Relaxed structures from a DFT study of Nb in place of Li at the 180° domain wall on (11-20) in R3c LiTaO3

They can include metastable forms and reference structures, such as a clean host or a free molecule. Learned potentials proposed many of the starting structures, and made any amorphous part.

The defect with the wall at one place (Li43NbO132Ta44, charge +4), relaxed in r2SCAN+rVV10:
220
Lattice="9.1771 2.954 0 -9.1771 5.908 0 4.5895 1.4774 28.1555" pbc="T T T"
O -1.544 2.275 0.315
O 3.025 4.887 0.348
O -6.133 5.228 0.316
O -1.563 7.841 0.35
O 3.114 2.053 0.653
O -1.474 5.008 0.652
Ta 1.83 0.623 1.275
Ta -2.757 3.576 1.273
Li 0.217 3.59 1.286
Ta 4.131 3.587 1.262
Li 7.087 3.601 1.306
Li -4.373 6.544 1.288
Ta -0.455 6.539 1.261
Li 2.499 6.553 1.308
O 5.419 4.998 1.924
O 0.831 7.952 1.926
O 5.397 2.292 2.212
O 0.809 5.247 2.214
O 0.814 1.939 2.269
O -3.775 4.892 2.269
O -1.476 3.417 2.844
O -6.064 6.371 2.844
O 3.134 3.783 2.941
O -1.452 6.736 2.943
O 7.699 3.528 3.2
O 3.11 6.483 3.203
Ta -0.502 2.088 3.81
Li 2.494 2.108 3.819
Ta -5.089 5.042 3.811
Ta 1.802 5.009 3.817
Li 4.784 5.036 3.799
Li -2.093 5.06 3.82
Ta -2.783 7.961 3.811
Li 0.199 7.986 3.801
O 0.836 3.509 4.493
O -3.753 6.464 4.492
O 0.817 0.801 4.748
O -3.77 3.756 4.748
O 5.422 3.408 4.842
O 0.835 6.362 4.85
O 3.118 4.907 5.422
O -1.473 7.865 5.424
O -1.448 2.311 5.491
O -6.039 5.266 5.492
O 3.111 2.053 5.76
O -1.476 5.007 5.758
Ta 4.109 3.575 6.323
Ta -0.49 6.535 6.333
Ta 1.786 0.593 6.354
Ta -2.797 3.549 6.353
Li 0.176 3.549 6.359
Li 7.08 3.593 6.37
Li -4.407 6.507 6.358
Li 2.486 6.546 6.354
O 5.439 4.985 7.038
O 0.843 7.943 7.05
O 5.411 2.27 7.325
O 0.814 5.223 7.32
O 0.839 1.926 7.421
O -3.755 4.877 7.415
O -1.471 3.418 7.976
O -6.061 6.386 7.972
O 3.159 3.788 8.053
O -1.438 6.721 8.055
O 7.715 3.524 8.328
O 3.111 6.489 8.309
Li 2.48 2.118 8.848
Ta -0.5 2.106 8.913
Li -2.142 5.04 8.857
Ta 1.83 4.993 8.87
Li 4.798 5.039 8.863
Ta -5.101 5.068 8.901
Ta -2.758 7.939 8.888
Li 0.228 8.013 8.916
O 0.855 3.518 9.615
O -3.745 6.46 9.615
O 5.455 3.421 9.947
O 9.99 3.748 9.917
O 5.377 6.681 9.881
O 0.886 6.385 9.973
O 3.147 4.908 10.534
O -1.432 7.833 10.536
O 7.735 5.266 10.629
O 3.12 8.209 10.614
O 3.129 2.08 10.826
O -1.5 4.982 10.813
Ta -0.468 6.427 11.348
Ta 1.915 0.718 11.436
Ta 4.189 3.624 11.398
Li 2.532 6.523 11.445
Ta 6.359 6.484 11.449
Li 0.237 3.521 11.47
Li 7.22 3.545 11.463
Li -4.316 6.464 11.492
O 5.438 4.976 12.218
O 0.832 7.973 12.297
O 5.43 2.248 12.397
O 0.843 1.917 12.547
O -3.721 4.88 12.523
O 0.811 5.251 12.455
O -1.472 3.472 13.08
O 3.126 3.716 13.119
O -6.028 6.364 13.078
O -1.356 6.811 13.158
O 7.808 3.476 13.44
O 3.114 6.474 13.395
Ta 1.971 4.946 13.998
Li -2.108 5.112 14.048
Li 2.581 2.039 14.054
Ta 6.262 2.138 14.064
Li 4.896 5.096 14.11
Ta 8.695 5.22 14.062
Nb 0.109 7.973 14.074
Ta 4.135 7.975 14.066
O 0.824 3.526 14.746
O -3.739 6.495 14.736
O 9.925 3.634 14.944
O 5.305 3.425 15.01
O 0.767 6.432 14.975
O 5.34 6.73 15.036
O -1.379 7.841 15.513
O 3.043 4.868 15.641
O 7.635 5.196 15.66
O 3.045 8.18 15.667
O 2.936 2.11 15.99
O -1.604 5.087 15.97
Li 1.262 3.505 16.693
Ta 4.2 3.55 16.724
Li 8.135 3.587 16.718
Li -3.471 6.463 16.724
Li 3.549 6.511 16.677
Ta 6.53 6.52 16.673
Ta -0.39 6.428 16.805
Ta 2.007 9.453 16.769
O 5.268 5.067 17.262
O 0.694 7.998 17.25
O 9.817 4.776 17.523
O 5.265 2.23 17.59
O 0.7 5.149 17.592
O 5.252 7.756 17.576
O 2.95 3.72 18.201
O -1.649 6.678 18.188
O 7.562 6.313 18.263
O 2.992 9.293 18.319
O 7.528 3.606 18.549
O 2.945 6.569 18.554
Li 5.9 5.033 19.223
Ta 8.866 5.018 19.245
Li 3.576 2.096 19.279
Ta 6.52 2.152 19.284
Li -1.032 4.987 19.298
Ta 1.981 5.079 19.284
Ta 4.3 7.942 19.287
Li 1.28 7.963 19.266
O 0.677 3.591 19.823
O -3.908 6.539 19.84
O 5.213 3.352 20.101
O 0.624 6.284 20.089
O 9.853 3.699 20.177
O 5.268 6.625 20.198
O 7.558 5.187 20.757
O -1.622 7.795 20.826
O 2.963 8.134 20.766
O 2.972 4.852 20.85
O 2.944 2.131 21.115
O -1.65 5.075 21.123
Li 1.292 3.524 21.795
Ta 4.269 3.537 21.848
Li 8.206 3.557 21.798
Li -3.275 6.472 21.799
Ta -0.315 6.492 21.819
Li 3.611 6.515 21.821
Ta 6.592 6.508 21.816
Ta 1.994 9.477 21.798
O 5.269 5.057 22.414
O 0.672 8.018 22.392
O 5.265 2.204 22.732
O 9.828 4.806 22.671
O 0.674 5.164 22.731
O 5.239 7.753 22.671
O 2.954 3.705 23.317
O -1.632 6.664 23.308
O 7.561 6.316 23.422
O 2.966 9.267 23.409
O 7.544 3.606 23.667
O 2.951 6.56 23.671
Ta -2.6 8.014 24.345
Li 1.293 7.965 24.335
Ta 4.287 7.984 24.347
Li 3.587 2.075 24.364
Li -1 5.04 24.357
Li 5.884 5.008 24.352
Ta 8.88 5.025 24.352
Ta 1.977 5.065 24.35
O 0.679 3.587 24.96
O -3.911 6.543 24.956
O 5.242 3.331 25.217
O 0.652 6.288 25.217
O 9.853 3.696 25.317
O 5.263 6.655 25.317
O 2.98 4.823 25.945
O 7.562 5.175 25.892
O -1.608 7.777 25.946
O 2.975 8.132 25.892
O 12.135 5.071 26.236
O 7.546 8.026 26.233
Li 1.291 3.512 26.855
Ta 4.245 3.528 26.898
Li 8.162 3.525 26.875
Li -3.303 6.469 26.852
Ta -0.346 6.481 26.903
Li 3.575 6.48 26.871
Ta 6.545 6.493 26.885
Ta 1.958 9.445 26.889
O 5.263 5.062 27.506
O 0.675 8.015 27.508
O 5.353 2.228 27.811
O 9.921 4.839 27.844
O 0.764 5.181 27.81
O 5.334 7.795 27.845

The defect with the wall at one place (Li43NbO132Ta44, charge +4), relaxed in r2SCAN+rVV10:
220
Lattice="9.1771 2.954 0 -9.1771 5.908 0 4.5895 1.4774 28.1555" pbc="T T T"
O -1.55 2.274 0.316
O 3.021 4.885 0.347
O -6.139 5.226 0.317
O -1.567 7.839 0.35
O 3.113 2.051 0.655
O -1.475 5.006 0.654
Ta 1.826 0.623 1.277
Ta -2.76 3.576 1.276
Li 0.213 3.59 1.289
Ta 4.127 3.586 1.266
Li 7.084 3.6 1.31
Li -4.379 6.544 1.292
Ta -0.459 6.538 1.265
Li 2.496 6.552 1.312
O 5.416 4.997 1.925
O 0.828 7.951 1.926
O 5.398 2.292 2.213
O 0.809 5.246 2.214
O 0.814 1.941 2.27
O -3.775 4.893 2.269
O -1.476 3.414 2.844
O -6.065 6.368 2.843
O 3.134 3.779 2.942
O -1.453 6.732 2.944
O 7.702 3.524 3.201
O 3.113 6.478 3.203
Ta -0.501 2.085 3.813
Li 2.494 2.103 3.821
Ta -5.089 5.039 3.813
Ta 1.802 5.008 3.819
Li 4.784 5.036 3.801
Li -2.095 5.056 3.823
Ta -2.784 7.96 3.814
Li 0.198 7.986 3.805
O 0.836 3.507 4.494
O -3.752 6.462 4.492
O 0.821 0.799 4.747
O -3.765 3.754 4.746
O 5.425 3.407 4.843
O 0.837 6.36 4.85
O 3.12 4.903 5.423
O -1.471 7.859 5.426
O -1.444 2.305 5.491
O -6.036 5.26 5.491
O 3.117 2.049 5.758
O -1.47 5.002 5.758
Ta 4.111 3.572 6.323
Ta -0.486 6.53 6.335
Ta 1.79 0.591 6.356
Ta -2.794 3.547 6.354
Li 0.177 3.544 6.364
Li 7.084 3.59 6.373
Li -4.407 6.5 6.361
Li 2.491 6.543 6.36
O 5.444 4.98 7.037
O 0.849 7.938 7.048
O 5.417 2.264 7.323
O 0.821 5.22 7.324
O 0.848 1.922 7.418
O -3.746 4.873 7.412
O -1.463 3.409 7.972
O -6.052 6.377 7.967
O 3.167 3.78 8.054
O -1.429 6.713 8.058
O 7.724 3.513 8.326
O 3.121 6.478 8.309
Li 2.487 2.108 8.846
Ta -0.496 2.098 8.915
Li -2.135 5.028 8.861
Ta 1.837 4.985 8.873
Li 4.811 5.037 8.863
Ta -5.095 5.059 8.904
Ta -2.752 7.931 8.883
Li 0.24 8.006 8.913
O 0.864 3.509 9.614
O -3.736 6.454 9.614
O 5.469 3.415 9.946
O 10.004 3.735 9.907
O 5.395 6.675 9.873
O 0.896 6.377 9.982
O 3.157 4.898 10.538
O -1.426 7.826 10.545
O 7.748 5.256 10.622
O 3.131 8.194 10.606
O 3.151 2.07 10.819
O -1.478 4.976 10.814
Ta 1.924 0.718 11.43
Ta 4.206 3.616 11.396
Ta -0.459 6.428 11.351
Li 2.552 6.519 11.449
Li 0.221 3.501 11.467
Li 7.227 3.547 11.463
Li -4.323 6.453 11.495
Ta 6.365 6.487 11.455
O 5.455 4.966 12.216
O 0.852 7.959 12.303
O 5.446 2.239 12.4
O 0.873 1.913 12.531
O -3.703 4.879 12.506
O 0.835 5.231 12.458
O -1.443 3.454 13.062
O 3.155 3.686 13.129
O -5.999 6.34 13.058
O -1.321 6.794 13.181
O 7.84 3.46 13.447
O 3.14 6.445 13.395
Ta 1.968 4.897 13.979
Li 2.578 1.995 14.055
Ta 6.282 2.094 14.056
Li -2.116 5.054 14.08
Li 4.914 5.073 14.131
Ta 8.689 5.188 14.063
Ta 4.124 7.948 14.069
Nb 0.152 7.961 14.089
O -3.727 6.474 14.735
O 0.856 3.496 14.75
O 10.006 3.637 14.906
O 0.849 6.439 14.982
O 5.447 6.742 14.975
O 5.424 3.417 15.05
O -1.334 7.84 15.529
O 3.113 4.891 15.621
O 7.701 5.244 15.67
O 3.108 8.21 15.672
O 3.089 2.049 15.96
O -1.464 5.03 15.963
Li 7.106 3.607 16.631
Li -4.305 6.534 16.641
Li 2.594 6.53 16.64
Li 0.223 3.563 16.653
Ta 4.111 3.57 16.709
Ta 6.421 6.571 16.684
Ta 11.101 3.603 16.778
Ta -0.462 6.452 16.815
O 5.4 5.013 17.239
O 0.825 7.951 17.225
O 9.878 4.851 17.543
O 5.326 2.284 17.567
O 0.768 5.22 17.551
O 5.292 7.829 17.584
O 7.642 6.34 18.194
O 3.027 3.733 18.255
O -1.585 6.665 18.272
O 3.043 9.315 18.254
O 7.526 3.599 18.549
O 2.939 6.568 18.566
Li 5.852 5.007 19.24
Ta 8.819 4.999 19.235
Li 3.565 2.087 19.297
Ta 6.486 2.129 19.282
Li -1.053 4.973 19.319
Ta 1.948 5.053 19.294
Li 1.256 7.948 19.275
Ta 4.26 7.927 19.284
O 0.666 3.595 19.811
O -3.932 6.546 19.836
O 5.212 3.351 20.12
O 0.625 6.285 20.107
O 9.851 3.703 20.162
O 5.267 6.629 20.18
O 7.544 5.206 20.743
O -1.64 7.801 20.838
O 2.952 8.153 20.754
O 2.958 4.859 20.86
O 2.931 2.141 21.119
O -1.663 5.084 21.129
Li 1.268 3.537 21.795
Li 8.174 3.561 21.799
Ta 11.148 3.588 21.802
Li -3.296 6.486 21.797
Ta -0.332 6.507 21.822
Li 3.58 6.52 21.825
Ta 6.572 6.525 21.824
Ta 4.255 3.546 21.854
O 5.259 5.066 22.415
O 0.662 8.029 22.394
O 5.248 2.211 22.742
O 9.811 4.815 22.666
O 0.657 5.175 22.74
O 5.222 7.76 22.664
O 2.941 3.708 23.324
O -1.645 6.667 23.317
O 7.551 6.318 23.418
O 2.955 9.269 23.403
O 7.533 3.61 23.668
O 2.941 6.564 23.672
Ta -2.61 8.017 24.349
Li 1.285 7.968 24.336
Li 3.583 2.079 24.364
Li -1.003 5.045 24.356
Li 5.874 5.011 24.354
Ta 8.867 5.027 24.36
Ta 1.965 5.069 24.351
Ta 4.273 7.988 24.353
O 0.667 3.589 24.962
O -3.923 6.546 24.958
O 5.234 3.336 25.22
O 0.643 6.294 25.221
O 9.848 3.699 25.315
O 5.257 6.66 25.315
O 2.969 4.824 25.948
O 7.554 5.176 25.891
O 2.967 8.133 25.89
O -1.618 7.779 25.951
O 12.129 5.072 26.237
O 7.542 8.027 26.234
Li 1.288 3.518 26.857
Ta 4.238 3.531 26.899
Li 8.152 3.526 26.878
Li -3.306 6.475 26.854
Ta -0.352 6.484 26.906
Li 3.564 6.48 26.873
Ta 6.537 6.499 26.889
Ta 1.95 9.451 26.894
O 5.255 5.066 27.505
O 0.668 8.018 27.508
O 5.348 2.232 27.814
O 9.917 4.841 27.843
O 0.76 5.184 27.813
O 5.33 7.797 27.845
